Relaxed point defects in Ti5N2 (C2/c)

Each is one defect in a periodic cell, named by the atoms that it adds and removes. Nearby atoms may have rearranged, and its site needn't be the most stable one. Unless it was free, the lattice is the bulk crystal's, which may come from another functional.

Tc in place of one Ti atom (N24TcTi59), relaxed in r2SCAN:
84
Lattice="5.2289 -7.4802 5.5707 5.2289 7.4802 5.5707 -13.2579 0 -0.0312" pbc="T T T"
Ti -10.711 -0.33 0.725
N -8.875 -1.293 1.081
N -2.257 1.209 1.074
Ti -0.355 0.345 1.375
N -5.081 -1.274 1.669
N 1.544 1.202 1.686
Ti -3.244 -0.325 2.024
Ti -9.877 2.164 2.017
Ti 0.666 -2.193 2.668
Ti -5.957 0.298 2.656
Ti 0.644 2.747 2.698
Ti -2.088 -2.786 2.886
Ti -8.704 -0.293 2.873
Ti -2.067 2.188 2.851
Ti 1.84 -4.655 3.524
Ti -4.785 -2.162 3.515
Ti 1.843 0.33 3.541
Ti -4.778 2.817 3.503
N -9.579 -3.7 3.851
N -2.939 -1.2 3.87
N -9.581 1.289 3.857
N -2.944 3.761 3.867
Ti -1.058 -5.336 4.159
Ti -7.676 -2.849 4.15
Ti -1.048 -0.275 4.169
Ti -7.682 2.142 4.155
Ti -1.052 4.611 4.186
N -5.774 -3.703 4.45
N 0.851 3.793 4.449
N 0.837 -1.198 4.458
N -5.774 1.292 4.452
Ti -3.939 -4.659 4.807
Ti 2.682 -2.162 4.819
Ti -3.946 0.319 4.803
Ti 2.664 2.801 4.838
Ti -3.94 5.295 4.811
Ti -6.655 -5.279 5.435
Ti -6.651 -0.293 5.432
Ti -6.66 4.694 5.435
Ti -0.026 7.177 5.439
Ti -0.03 -2.769 5.451
Tc -0.051 2.242 5.459
Ti -2.663 2.737 5.636
Ti -2.776 -7.192 5.661
Ti 3.852 -4.687 5.672
Ti -2.77 -2.191 5.664
Ti 3.864 0.292 5.683
Ti 3.845 5.28 5.674
Ti 1.137 -5.309 6.295
Ti -5.482 -2.818 6.29
Ti 1.141 -0.295 6.29
Ti -5.467 2.175 6.288
Ti 1.122 4.65 6.328
N -3.649 -3.778 6.648
N -3.637 1.223 6.639
N 2.98 -1.28 6.66
N 2.967 3.701 6.658
Ti -1.75 -4.633 6.946
Ti -1.748 0.356 6.949
Ti 4.881 -2.148 6.954
Ti 4.872 2.848 6.959
Ti -1.747 5.335 6.95
N 0.149 -3.772 7.238
N 6.778 -1.284 7.256
N 0.139 1.202 7.254
N 6.775 3.704 7.255
Ti 1.984 -2.817 7.593
Ti -4.636 -0.325 7.58
Ti 2.009 2.157 7.616
Ti -4.647 4.66 7.584
Ti -0.723 -2.198 8.231
Ti 5.905 0.297 8.239
Ti -0.721 2.795 8.223
Ti -3.474 -2.793 8.439
Ti -3.468 2.194 8.447
Ti 3.151 -0.309 8.459
Ti 7.066 -2.174 9.095
Ti 0.443 0.319 9.097
N -4.354 -1.216 9.421
N 2.28 1.276 9.442
Ti -2.454 -0.358 9.719
N -0.548 -1.216 10.024
N 6.074 1.285 10.028
Ti 7.91 0.325 10.383

Tc in place of one N atom (N23TcTi60), relaxed in r2SCAN:
84
Lattice="5.2289 -7.4802 5.5707 5.2289 7.4802 5.5707 -13.2579 0 -0.0312" pbc="T T T"
Ti -10.665 -0.457 0.673
N -8.843 -1.299 1.088
N -2.291 1.218 1.066
Ti -0.693 -0.016 1.337
N -5.1 -1.26 1.679
Tc 1.284 1.232 1.659
Ti -3.297 -0.295 2.059
Ti -9.728 2.175 2.102
Ti 0.763 -2.112 2.646
Ti -5.974 0.321 2.652
Ti 0.542 3.139 2.662
Ti -2.048 -2.756 2.886
Ti -8.735 -0.33 2.916
Ti -2.046 2.147 2.912
Ti 1.847 -4.634 3.539
Ti -4.799 -2.133 3.53
Ti -4.773 2.802 3.503
Ti 1.924 0.321 3.796
N -9.57 -3.708 3.869
N -2.962 -1.201 3.884
N -9.514 1.305 3.944
N -2.927 3.738 3.877
Ti -7.679 -2.852 4.129
Ti -1.049 -5.335 4.168
Ti -1.057 -0.378 4.176
Ti -7.648 2.163 4.167
Ti -1.072 4.651 4.217
N -5.765 -3.686 4.417
N 0.857 -1.249 4.493
N -5.768 1.278 4.453
N 0.861 3.82 4.524
Ti -3.939 -4.643 4.777
Ti -3.931 0.336 4.816
Ti 2.703 2.887 4.812
Ti -3.922 5.283 4.786
Ti 2.722 -2.172 4.858
Ti -6.701 -5.375 4.975
Ti -0.03 -2.809 5.436
Ti -6.63 -0.319 5.408
Ti -0.007 2.193 5.438
Ti -6.646 4.633 5.408
Ti -0.039 7.201 5.444
Ti 3.822 5.252 5.609
Ti -2.761 -7.19 5.659
Ti 3.935 -4.729 5.702
Ti -2.779 -2.192 5.679
Ti -2.765 2.783 5.687
Ti 3.873 0.321 5.765
Ti 1.145 -5.305 6.294
Ti -5.557 -2.88 6.304
Ti 1.142 -0.358 6.347
Ti -5.486 2.155 6.297
Ti 1.144 4.685 6.341
N -3.668 -3.774 6.61
N 2.984 -1.292 6.696
N -3.638 1.205 6.659
N 2.985 3.712 6.675
Ti -1.737 -4.621 6.939
Ti 4.896 -2.034 6.987
Ti -1.736 0.375 6.965
Ti 4.894 2.89 6.985
Ti -1.744 5.365 6.956
N 0.172 -3.781 7.24
N 6.795 -1.244 7.244
N 0.174 1.219 7.232
N 6.786 3.713 7.261
Ti 2.033 -2.857 7.603
Ti -4.641 -0.34 7.559
Ti 2.019 2.154 7.589
Ti -4.611 4.613 7.567
Ti -0.684 2.854 8.123
Ti -0.715 -2.207 8.196
Ti 5.909 0.363 8.201
Ti -3.485 -2.802 8.424
Ti 3.154 -0.307 8.495
Ti -3.475 2.205 8.451
Ti 7.022 -2.092 9.098
Ti 0.461 0.323 9.069
N -4.378 -1.217 9.385
N 2.285 1.295 9.44
Ti -2.448 -0.446 9.768
N -0.537 -1.257 9.973
N 6.072 1.3 10.024
Ti 7.89 0.317 10.356
